Relaxed structures: Fm-3m TiN(100) on P-3m1 MgBr2(0001)

15 cells of TiN(100) on 10 of MgBr2(0001), with [01-3] along [1-100]; the film is strained by −1.0% and −4.8% in the plane and +1.2% along its normal. The learned potential PET-MAD placed the film on the substrate, for up to three pairs of terminations. DFT then relaxed up to 6 Å on each side of the interface, with the rest of the substrate held and the rest of the film rigid, and the same atoms of each slab alone.

The interface (60 Br, 30 Mg, 90 N and 90 Ti atoms), relaxed in r2SCAN+rVV10:
270
Lattice="0 6.6227 0 -19.1181 0 0 0 0 43.2" pbc="T T F"
Br -17.204 1.105 6.899
Br -13.381 1.105 6.899
Br -9.557 1.105 6.899
Br -5.733 1.105 6.899
Br -1.91 1.105 6.899
Br -19.116 4.416 6.899
Br -15.292 4.416 6.899
Br -11.469 4.416 6.899
Br -7.645 4.416 6.899
Br -3.821 4.416 6.899
Mg -15.294 0.002 8.402
Mg -11.471 0.002 8.402
Mg -7.647 0.002 8.402
Mg -3.823 0.002 8.402
Mg 0 0.002 8.402
Mg -17.206 3.314 8.402
Mg -13.383 3.314 8.402
Mg -9.559 3.314 8.402
Mg -5.735 3.314 8.402
Mg -1.912 3.314 8.402
Br -19.116 2.209 9.897
Br -15.292 2.209 9.897
Br -11.468 2.209 9.897
Br -7.645 2.209 9.897
Br -3.821 2.209 9.897
Br -17.204 5.52 9.897
Br -13.38 5.52 9.897
Br -9.557 5.52 9.897
Br -5.733 5.52 9.897
Br -1.909 5.52 9.897
Br -17.206 1.104 13.157
Br -13.383 1.104 13.157
Br -9.559 1.104 13.157
Br -5.735 1.104 13.157
Br -1.912 1.104 13.157
Br -15.294 4.415 13.157
Br -11.471 4.415 13.157
Br -7.647 4.415 13.157
Br -3.824 4.415 13.157
Br 0 4.415 13.157
Mg -15.294 0 14.654
Mg -11.471 0 14.654
Mg -7.647 0 14.654
Mg -3.824 0 14.654
Mg 0 0 14.654
Mg -17.206 3.311 14.654
Mg -13.383 3.311 14.654
Mg -9.559 3.311 14.654
Mg -5.735 3.311 14.654
Mg -1.912 3.311 14.654
Br -15.294 2.208 16.152
Br -11.471 2.208 16.152
Br -7.647 2.208 16.152
Br -3.824 2.208 16.152
Br 0 2.208 16.152
Br -17.206 5.519 16.152
Br -13.383 5.519 16.152
Br -9.559 5.519 16.152
Br -5.735 5.519 16.152
Br -1.912 5.519 16.152
Br -17.221 1.119 19.318
Br -13.398 1.13 19.305
Br -9.553 1.107 19.293
Br -5.703 1.098 19.312
Br -1.905 1.095 19.334
Br -15.319 4.433 19.316
Br -11.472 4.434 19.29
Br -7.623 4.411 19.305
Br -3.804 4.401 19.321
Br 0 4.427 19.329
Mg -19.115 0.006 20.832
Mg -15.31 0.025 20.806
Mg -11.47 0.016 20.783
Mg -17.215 3.326 20.823
Mg -13.389 3.337 20.79
Mg -9.554 3.319 20.78
Mg -5.714 3.299 20.813
Mg -1.905 3.308 20.828
Mg -7.633 6.619 20.787
Mg -3.809 6.609 20.827
Br -15.314 2.227 22.312
Br -11.467 2.236 22.274
Br -7.636 2.186 22.278
Br -3.801 2.194 22.34
Br -0.001 2.226 22.32
Br -13.393 5.544 22.272
Br -9.547 5.515 22.285
Br -5.714 5.511 22.299
Br -1.911 5.499 22.335
Br -17.213 5.555 22.335
N -15.49 0.144 25.483
N -9.125 0.155 25.499
N -2.755 0.153 25.49
N -18.042 1.469 25.494
N -11.673 1.466 25.516
N -5.309 1.475 25.488
N -14.213 2.798 25.501
N -7.853 2.805 25.519
N -1.478 2.799 25.486
N -16.767 4.115 25.491
N -10.4 4.12 25.493
N -4.031 4.127 25.483
N -12.942 5.444 25.524
N -6.583 5.449 25.512
N -0.2 5.446 25.486
Ti -13.582 0.808 25.7
Ti -7.217 0.816 25.695
Ti -0.839 0.812 25.685
Ti -16.127 2.132 25.68
Ti -9.763 2.136 25.7
Ti -3.394 2.138 25.67
Ti -18.682 3.456 25.682
Ti -12.307 3.457 25.699
Ti -5.942 3.463 25.696
Ti -14.854 4.782 25.694
Ti -8.492 4.788 25.696
Ti -2.115 4.789 25.673
Ti -17.404 6.104 25.673
Ti -11.034 6.107 25.701
Ti -4.669 6.111 25.685
Ti -15.499 0.147 27.727
Ti -9.124 0.15 27.737
Ti -2.753 0.151 27.718
N -13.585 0.809 27.685
N -7.212 0.813 27.683
N -0.84 0.811 27.674
Ti -18.043 1.47 27.72
Ti -11.673 1.472 27.737
Ti -5.299 1.474 27.726
N -16.134 2.134 27.674
N -9.761 2.136 27.686
N -3.389 2.137 27.67
Ti -14.223 2.796 27.732
Ti -7.851 2.8 27.734
Ti -1.48 2.8 27.718
N -18.683 3.458 27.673
N -12.311 3.459 27.686
N -5.938 3.462 27.682
Ti -16.771 4.12 27.723
Ti -10.398 4.122 27.738
Ti -4.024 4.123 27.722
N -14.859 4.783 27.681
N -8.486 4.786 27.684
N -2.114 4.786 27.67
Ti -12.947 5.445 27.735
Ti -6.576 5.449 27.731
Ti -0.202 5.446 27.718
N -17.409 6.107 27.671
N -11.036 6.109 27.686
N -4.663 6.11 27.676
Ti -13.586 0.811 29.785
Ti -7.212 0.811 29.784
Ti -0.84 0.81 29.776
Ti -16.135 2.134 29.779
Ti -9.761 2.136 29.786
Ti -3.388 2.136 29.776
Ti -18.683 3.46 29.776
Ti -12.311 3.459 29.786
Ti -5.936 3.46 29.782
Ti -14.861 4.784 29.782
Ti -8.487 4.785 29.785
Ti -2.114 4.784 29.775
Ti -17.409 6.108 29.776
Ti -11.035 6.108 29.787
Ti -4.662 6.11 29.779
N -15.498 0.148 29.86
N -9.124 0.149 29.865
N -2.751 0.149 29.857
N -18.047 1.473 29.858
N -11.674 1.473 29.866
N -5.3 1.474 29.86
N -14.223 2.797 29.863
N -7.849 2.798 29.865
N -1.476 2.797 29.856
N -16.772 4.122 29.859
N -10.399 4.122 29.865
N -4.025 4.123 29.858
N -12.949 5.446 29.866
N -6.574 5.447 29.863
N -0.203 5.447 29.856
Ti -15.497 0.149 31.984
Ti -9.124 0.149 31.984
Ti -2.751 0.149 31.984
N -13.584 0.81 31.953
N -7.212 0.81 31.953
N -0.839 0.81 31.953
Ti -18.046 1.474 31.984
Ti -11.673 1.474 31.984
Ti -5.3 1.474 31.984
N -16.133 2.134 31.953
N -9.761 2.134 31.953
N -3.388 2.134 31.953
Ti -14.222 2.798 31.984
Ti -7.849 2.798 31.984
Ti -1.477 2.798 31.984
N -18.682 3.459 31.953
N -12.31 3.459 31.953
N -5.937 3.459 31.953
Ti -16.771 4.123 31.984
Ti -10.398 4.123 31.984
Ti -4.026 4.123 31.984
N -14.859 4.784 31.953
N -8.486 4.784 31.953
N -2.113 4.784 31.953
Ti -12.948 5.448 31.984
Ti -6.575 5.448 31.984
Ti -0.202 5.448 31.984
N -17.408 6.108 31.953
N -11.035 6.108 31.953
N -4.662 6.108 31.953
N -15.498 0.147 34.103
N -9.125 0.147 34.103
N -2.752 0.147 34.103
Ti -13.587 0.809 34.081
Ti -7.215 0.809 34.081
Ti -0.842 0.809 34.081
N -18.047 1.471 34.103
N -11.674 1.471 34.103
N -5.301 1.471 34.103
Ti -16.136 2.134 34.081
Ti -9.764 2.134 34.081
Ti -3.391 2.134 34.081
N -14.223 2.796 34.103
N -7.851 2.796 34.103
N -1.478 2.796 34.103
Ti -18.685 3.458 34.081
Ti -12.313 3.458 34.081
Ti -5.94 3.458 34.081
N -16.772 4.12 34.103
N -10.4 4.12 34.103
N -4.027 4.12 34.103
Ti -14.862 4.783 34.081
Ti -8.489 4.783 34.081
Ti -2.116 4.783 34.081
N -12.949 5.445 34.103
N -6.576 5.445 34.103
N -0.203 5.445 34.103
Ti -17.411 6.108 34.081
Ti -11.038 6.108 34.081
Ti -4.665 6.108 34.081
Ti -15.498 0.147 36.113
Ti -9.126 0.147 36.113
Ti -2.753 0.147 36.113
Ti -18.047 1.472 36.113
Ti -11.675 1.472 36.113
Ti -5.302 1.472 36.113
Ti -14.224 2.796 36.113
Ti -7.851 2.796 36.113
Ti -1.478 2.796 36.113
Ti -16.773 4.121 36.113
Ti -10.4 4.121 36.113
Ti -4.027 4.121 36.113
Ti -12.949 5.445 36.113
Ti -6.576 5.445 36.113
Ti -0.204 5.445 36.113
N -13.587 0.811 36.33
N -7.214 0.811 36.33
N -0.841 0.811 36.33
N -16.136 2.136 36.33
N -9.763 2.136 36.33
N -3.39 2.136 36.33
N -18.685 3.46 36.33
N -12.312 3.46 36.33
N -5.939 3.46 36.33
N -14.861 4.785 36.33
N -8.488 4.785 36.33
N -2.116 4.785 36.33
N -17.41 6.109 36.33
N -11.037 6.109 36.33
N -4.665 6.109 36.33

The strained slab of Fm-3m TiN(100) alone (90 N and 90 Ti atoms), relaxed in r2SCAN+rVV10:
180
Lattice="0 6.6227 0 -19.1181 0 0 0 0 24" pbc="T T F"
N -15.495 0.151 6.589
N -9.122 0.151 6.589
N -2.749 0.151 6.589
N -18.044 1.475 6.589
N -11.671 1.475 6.589
N -5.298 1.475 6.589
N -14.22 2.8 6.589
N -7.848 2.8 6.589
N -1.475 2.8 6.589
N -16.769 4.124 6.589
N -10.397 4.124 6.589
N -4.024 4.124 6.589
N -12.946 5.449 6.589
N -6.573 5.449 6.589
N -0.2 5.449 6.589
Ti -13.583 0.813 6.79
Ti -7.21 0.813 6.79
Ti -0.838 0.813 6.79
Ti -16.132 2.137 6.79
Ti -9.759 2.137 6.79
Ti -3.387 2.137 6.79
Ti -18.681 3.462 6.79
Ti -12.309 3.462 6.79
Ti -5.936 3.462 6.79
Ti -14.858 4.786 6.79
Ti -8.485 4.786 6.79
Ti -2.112 4.786 6.79
Ti -17.407 6.111 6.79
Ti -11.034 6.111 6.79
Ti -4.661 6.111 6.79
Ti -15.495 0.151 8.833
Ti -9.122 0.151 8.833
Ti -2.749 0.151 8.833
N -13.583 0.813 8.778
N -7.21 0.813 8.777
N -0.838 0.813 8.778
Ti -18.044 1.475 8.833
Ti -11.671 1.475 8.833
Ti -5.298 1.475 8.833
N -16.132 2.137 8.778
N -9.759 2.137 8.778
N -3.387 2.137 8.778
Ti -14.22 2.8 8.833
Ti -7.848 2.8 8.833
Ti -1.475 2.8 8.833
N -18.681 3.462 8.778
N -12.309 3.462 8.778
N -5.936 3.462 8.778
Ti -16.769 4.124 8.833
Ti -10.397 4.124 8.833
Ti -4.024 4.124 8.833
N -14.858 4.786 8.778
N -8.485 4.786 8.778
N -2.112 4.786 8.778
Ti -12.946 5.449 8.833
Ti -6.573 5.449 8.833
Ti -0.2 5.449 8.833
N -17.407 6.111 8.778
N -11.034 6.111 8.778
N -4.661 6.111 8.778
Ti -13.583 0.813 10.882
Ti -7.211 0.813 10.882
Ti -0.838 0.813 10.882
Ti -16.132 2.137 10.882
Ti -9.76 2.137 10.882
Ti -3.387 2.137 10.882
Ti -18.681 3.462 10.882
Ti -12.309 3.462 10.882
Ti -5.936 3.462 10.882
Ti -14.858 4.786 10.882
Ti -8.485 4.786 10.882
Ti -2.112 4.786 10.882
Ti -17.407 6.111 10.882
Ti -11.034 6.111 10.882
Ti -4.661 6.111 10.882
N -15.495 0.15 10.963
N -9.122 0.15 10.963
N -2.75 0.15 10.963
N -18.044 1.475 10.963
N -11.671 1.475 10.963
N -5.299 1.475 10.963
N -14.22 2.799 10.963
N -7.848 2.8 10.963
N -1.475 2.799 10.963
N -16.77 4.124 10.963
N -10.397 4.124 10.963
N -4.024 4.124 10.963
N -12.946 5.449 10.963
N -6.573 5.449 10.963
N -0.2 5.449 10.963
Ti -15.495 0.151 13.086
Ti -9.122 0.151 13.086
Ti -2.749 0.151 13.086
N -13.583 0.812 13.055
N -7.21 0.812 13.055
N -0.837 0.812 13.055
Ti -18.044 1.476 13.086
Ti -11.671 1.476 13.086
Ti -5.299 1.476 13.086
N -16.132 2.136 13.055
N -9.759 2.136 13.055
N -3.386 2.136 13.055
Ti -14.22 2.8 13.086
Ti -7.848 2.8 13.086
Ti -1.475 2.8 13.086
N -18.681 3.461 13.055
N -12.308 3.461 13.055
N -5.935 3.461 13.055
Ti -16.769 4.125 13.086
Ti -10.397 4.125 13.086
Ti -4.024 4.125 13.086
N -14.857 4.785 13.055
N -8.484 4.785 13.055
N -2.112 4.785 13.055
Ti -12.946 5.449 13.086
Ti -6.573 5.449 13.086
Ti -0.2 5.449 13.086
N -17.406 6.11 13.055
N -11.033 6.11 13.055
N -4.661 6.11 13.055
N -15.496 0.148 15.206
N -9.123 0.148 15.206
N -2.751 0.148 15.206
Ti -13.586 0.811 15.183
Ti -7.213 0.811 15.183
Ti -0.84 0.811 15.183
N -18.045 1.473 15.206
N -11.672 1.473 15.206
N -5.3 1.473 15.206
Ti -16.135 2.136 15.183
Ti -9.762 2.136 15.183
Ti -3.389 2.136 15.183
N -14.222 2.798 15.206
N -7.849 2.798 15.206
N -1.476 2.798 15.206
Ti -18.684 3.46 15.183
Ti -12.311 3.46 15.183
Ti -5.938 3.46 15.183
N -16.771 4.122 15.206
N -10.398 4.122 15.206
N -4.025 4.122 15.206
Ti -14.86 4.785 15.183
Ti -8.487 4.785 15.183
Ti -2.115 4.785 15.183
N -12.947 5.447 15.206
N -6.574 5.447 15.206
N -0.202 5.447 15.206
Ti -17.409 6.109 15.183
Ti -11.037 6.109 15.183
Ti -4.664 6.109 15.183
Ti -15.496 0.149 17.215
Ti -9.124 0.149 17.215
Ti -2.751 0.149 17.215
Ti -18.046 1.474 17.215
Ti -11.673 1.474 17.215
Ti -5.3 1.474 17.215
Ti -14.222 2.798 17.215
Ti -7.849 2.798 17.215
Ti -1.477 2.798 17.215
Ti -16.771 4.123 17.215
Ti -10.398 4.123 17.215
Ti -4.026 4.123 17.215
Ti -12.947 5.447 17.215
Ti -6.575 5.447 17.215
Ti -0.202 5.447 17.215
N -13.585 0.813 17.432
N -7.212 0.813 17.432
N -0.839 0.813 17.432
N -16.134 2.138 17.432
N -9.761 2.138 17.432
N -3.389 2.138 17.432
N -18.683 3.462 17.432
N -12.31 3.462 17.432
N -5.938 3.462 17.432
N -14.859 4.787 17.432
N -8.487 4.787 17.432
N -2.114 4.787 17.432
N -17.409 6.111 17.432
N -11.036 6.111 17.432
N -4.663 6.111 17.432
